Relaxed structures: Pm-3n Mo3Ge(111) on Fm-3m AcH2(111)

1 cell of Mo3Ge(111) on 3 of AcH2(111), with [1-10] along [1-21]; the film is strained by +3.6% and +3.6% in the plane and −2.7% along its normal. The learned potential PET-MAD placed the film on the substrate, for up to three pairs of terminations. DFT then relaxed up to 6 Å on each side of the interface, with the rest of the substrate held and the rest of the film rigid, and the same atoms of each slab alone.

The interface (12 Ac, 9 Ge, 24 H and 27 Mo atoms), relaxed in r2SCAN+rVV10:
72
Lattice="0 7.2276 0 -6.2592 -3.6138 0 0 0 38.4" pbc="T T F"
H -2.093 -1.198 6.817
H -4.179 2.416 6.817
H -0.007 2.416 6.817
Ac -4.18 0.003 7.572
Ac -0.007 0.003 7.572
Ac -2.094 3.617 7.572
H -4.188 -2.407 8.386
H -2.102 1.207 8.386
H -0.015 4.821 8.386
H -6.254 -3.609 10.057
H -4.168 0.005 10.057
H -2.082 3.619 10.057
Ac -4.171 -2.408 10.94
Ac -6.257 1.206 10.94
Ac -2.084 1.206 10.94
H -2.086 -1.205 11.739
H -4.173 2.409 11.739
H 0 2.409 11.739
H -4.173 -2.409 13.443
H -2.086 1.205 13.443
H 0 4.818 13.443
Ac -4.196 2.449 14.316
Ac -0.024 2.371 14.315
Ac -2.044 6.023 14.315
H -4.174 0 14.944
H -2.085 3.614 15.159
H 0 7.226 15.264
H -0.035 2.349 16.861
H -4.199 2.467 16.861
H -2.011 6.013 16.862
Ac -4.168 -0.004 17.471
Ac -2.083 3.611 17.723
Ac -6.254 3.61 18.11
H -4.107 -2.338 18.463
H -6.222 1.107 18.462
H -2.177 1.217 18.462
Mo -3.97 -1.797 20.248
Mo -5.817 0.718 20.246
Mo -2.716 1.057 20.247
Ge -2.081 3.606 20.839
Mo -6.168 -1.772 21.296
Mo -1.638 -0.858 21.294
Mo -4.699 2.61 21.293
Ge -4.166 -0.006 22.246
Mo -2.065 1.769 22.791
Mo -3.68 4.507 22.795
Mo -0.497 4.534 22.791
Ge -6.258 3.602 23.391
Mo -5.762 -0.92 24.198
Mo -2.59 -0.939 24.198
Mo -4.156 1.825 24.2
Ge -2.079 3.604 24.858
Mo -1.559 0.893 25.54
Mo -6.255 1.798 25.541
Mo -4.688 4.507 25.541
Ge -4.168 -0.01 26.233
Mo -3.661 2.682 26.922
Mo -0.493 2.695 26.922
Mo -2.091 5.433 26.923
Ge -6.251 3.605 27.663
Mo -4.149 -1.807 28.326
Mo -5.731 0.872 28.323
Mo -2.623 0.904 28.323
Ge -2.08 3.604 28.861
Mo -0.063 1.854 29.733
Mo -4.608 2.728 29.734
Mo -1.572 6.233 29.733
Ge -4.164 -0.009 30.395
Mo -2.166 1.879 30.869
Mo -0.541 4.396 30.864
Mo -3.527 4.532 30.866
Ge -6.256 3.609 31.606

The strained slab of Pm-3n Mo3Ge(111) alone (9 Ge and 27 Mo atoms), relaxed in r2SCAN+rVV10:
36
Lattice="0 7.2276 0 -6.2592 -3.6138 0 0 0 25.6" pbc="T T F"
Mo -3.983 -1.765 7.167
Mo -5.772 0.699 7.166
Mo -2.75 1.015 7.17
Ge -2.081 3.597 7.447
Mo -6.14 -1.806 8.172
Mo -1.618 -0.838 8.172
Mo -4.727 2.595 8.169
Ge -4.164 -0.015 9.132
Mo -2.082 1.822 9.614
Mo -3.611 4.485 9.619
Mo -0.538 4.479 9.617
Ge -6.253 3.598 10.258
Mo -2.57 -0.951 11.041
Mo -5.768 -0.938 11.044
Mo -4.156 1.835 11.042
Ge -2.075 3.596 11.726
Mo -1.555 0.886 12.388
Mo -6.252 1.791 12.389
Mo -4.684 4.5 12.389
Ge -4.164 -0.016 13.081
Mo -3.657 2.675 13.77
Mo -0.489 2.688 13.77
Mo -2.087 5.426 13.771
Ge -6.247 3.598 14.511
Mo -4.145 -1.814 15.174
Mo -5.727 0.865 15.171
Mo -2.619 0.897 15.171
Ge -2.076 3.597 15.709
Mo -0.059 1.847 16.581
Mo -4.604 2.721 16.582
Mo -1.568 6.226 16.581
Ge -4.16 -0.016 17.243
Mo -2.162 1.872 17.717
Mo -0.537 4.389 17.712
Mo -3.523 4.525 17.714
Ge -6.252 3.602 18.454

The interface (12 Ac, 9 Ge, 24 H and 27 Mo atoms), relaxed in r2SCAN+rVV10:
72
Lattice="0 7.2276 0 -6.2592 -3.6138 0 0 0 38.4" pbc="T T F"
H -2.093 -1.198 7.143
H -4.179 2.416 7.143
H -0.007 2.416 7.143
Ac -4.18 0.003 7.898
Ac -0.007 0.003 7.898
Ac -2.094 3.617 7.898
H -4.188 -2.407 8.712
H -2.102 1.207 8.712
H -0.015 4.821 8.712
H -6.254 -3.609 10.383
H -4.168 0.005 10.383
H -2.082 3.619 10.383
Ac -4.171 -2.408 11.266
Ac -6.257 1.206 11.266
Ac -2.084 1.206 11.266
H -2.086 -1.205 12.065
H -4.173 2.409 12.065
H 0 2.409 12.065
H -4.173 -2.409 13.769
H -2.086 1.205 13.769
H 0 4.818 13.769
Ac -2.088 -1.204 14.637
Ac -4.175 2.411 14.632
Ac -0.002 2.41 14.608
H -4.173 0.006 15.475
H -6.254 3.612 15.475
H -2.09 3.609 15.474
H -6.255 -1.206 17.091
H -4.168 2.407 17.127
H -2.081 6.019 17.215
Ac -4.19 -0.061 18.069
Ac -0.035 0.044 18.07
Ac -2.021 3.62 18.07
H -2.251 1.227 18.8
H -6.143 1.335 18.802
H -4.105 4.655 18.803
Ge -6.253 -1.209 20.137
Mo -2.616 1.445 20.631
Mo -5.769 1.548 20.631
Mo -4.109 4.232 20.635
Ge -2.079 6.02 21.06
Mo -6.208 -3.096 21.902
Mo -4.636 -0.224 21.899
Mo -1.649 3.312 21.902
Ge -4.164 2.409 22.631
Mo -2.11 0.571 23.27
Mo -3.602 5.107 23.272
Mo -0.522 5.157 23.27
Ge -6.252 -1.208 23.928
Mo -4.154 0.597 24.682
Mo -5.737 3.3 24.684
Mo -2.607 3.321 24.681
Ge -2.078 6.02 25.348
Mo -4.686 -2.108 26.042
Mo -6.25 0.6 26.041
Mo -1.556 1.503 26.041
Ge -4.164 2.408 26.733
Mo -3.677 -0.282 27.413
Mo -2.076 4.174 27.412
Mo -0.479 6.944 27.412
Ge -6.252 -1.209 28.165
Mo -5.725 1.503 28.83
Mo -2.598 1.508 28.834
Mo -4.166 4.208 28.833
Ge -2.079 6.019 29.271
Mo -4.609 -0.348 30.21
Mo -0.069 0.556 30.212
Mo -1.554 3.399 30.213
Ge -4.173 2.401 30.921
Mo -2.24 0.449 31.284
Mo -3.426 5.039 31.28
Mo -0.56 5.341 31.287

The strained slab of Pm-3n Mo3Ge(111) alone (9 Ge and 27 Mo atoms), relaxed in r2SCAN+rVV10:
36
Lattice="0 7.2276 0 -6.2592 -3.6138 0 0 0 25.6" pbc="T T F"
Ge -6.241 -1.209 7.12
Mo -2.645 1.425 7.895
Mo -5.765 1.582 7.893
Mo -4.069 4.215 7.894
Ge -2.068 6.019 8.334
Mo -6.15 -3.049 9.027
Mo -4.692 -0.203 9.024
Mo -1.628 3.245 9.023
Ge -4.16 2.409 9.844
Mo -2.097 0.576 10.427
Mo -3.605 5.11 10.43
Mo -0.515 5.142 10.43
Ge -6.243 -1.21 11.099
Mo -4.151 0.584 11.84
Mo -5.741 3.306 11.844
Mo -2.585 3.326 11.841
Ge -2.073 6.019 12.517
Mo -4.68 -2.109 13.211
Mo -6.245 0.599 13.21
Mo -1.55 1.502 13.21
Ge -4.159 2.407 13.902
Mo -3.671 -0.283 14.582
Mo -2.07 4.173 14.581
Mo -0.474 6.943 14.581
Ge -6.246 -1.211 15.334
Mo -5.72 1.502 15.999
Mo -2.592 1.506 16.003
Mo -4.16 4.207 16.002
Ge -2.073 6.018 16.44
Mo -4.604 -0.349 17.379
Mo -0.064 0.554 17.381
Mo -1.548 3.398 17.382
Ge -4.168 2.4 18.09
Mo -3.421 5.038 18.45
Mo -2.235 0.448 18.453
Mo -0.555 5.34 18.456
